Relaxed point defects in PtCuS2 (C2/m)

Each is one defect in a periodic cell, named by the atoms that it adds and removes. Nearby atoms may have rearranged, and its site needn't be the most stable one. Unless it was free, the lattice is the bulk crystal's, which may come from another functional.

One Cu vacancy (Cu15Pt16S32), relaxed in r2SCAN:
63
Lattice="-8.5781 0 -6.6666 -11.6486 -7.1748 0.1783 -11.6486 7.1748 0.1783" pbc="T T T"
Pt -14.397 -1.787 -6.572
Pt -8.609 0 -6.603
Pt -14.397 1.787 -6.572
Pt -20.238 -3.586 -6.453
Pt -20.238 3.586 -6.453
S -12.826 0 -6.359
S -18.639 -1.798 -6.307
S -18.639 1.798 -6.307
S -18.674 -5.391 -6.212
S -24.462 -3.583 -6.16
S -24.45 0 -6.161
S -24.462 3.583 -6.16
S -18.674 5.391 -6.212
Cu -16.8 -1.427 -5.177
Cu -16.8 1.427 -5.177
Cu -16.811 -5.346 -5.059
Cu -11.048 0 -5.088
Cu -16.811 5.346 -5.059
Cu -22.573 0 -5.003
Cu -22.655 -3.643 -4.918
Cu -22.655 3.643 -4.918
S -14.7 -5.377 -4.115
S -14.713 -1.788 -4.106
S -8.932 0 -4.144
S -14.713 1.788 -4.106
S -14.7 5.377 -4.115
S -20.548 -3.592 -3.972
S -20.53 0 -4.001
S -20.548 3.592 -3.972
Pt -15.931 -3.577 -3.177
Pt -10.166 -1.773 -3.221
Pt -10.166 1.773 -3.221
Pt -15.931 3.577 -3.177
Pt -15.917 0 -3.118
Pt -21.764 -1.799 -3.028
Pt -27.574 0 -2.991
Pt -21.764 1.799 -3.028
S -11.361 -3.594 -2.271
S -11.412 0 -2.344
S -11.361 3.594 -2.271
S -17.158 -5.378 -2.223
S -17.149 -1.796 -2.198
S -17.149 1.796 -2.198
S -17.158 5.378 -2.223
S -22.99 0 -2.076
Cu -15.059 -5.364 -1.272
Cu -9.245 -3.423 -1.312
Cu -15.029 -1.863 -1.27
Cu -15.029 1.863 -1.27
Cu -9.245 3.423 -1.312
Cu -15.059 5.364 -1.272
Cu -20.898 0 -1.134
S -7.388 0 -0.281
S -7.389 -3.598 -0.149
S -13.2 -1.777 -0.064
S -13.2 1.777 -0.064
S -7.389 3.598 -0.149
S -13.249 -5.374 -0.022
S -19.037 0 0.029
Pt -11.592 0 0.05
S -13.249 5.374 -0.022
Pt -17.455 -1.79 0.258
Pt -17.455 1.79 0.258
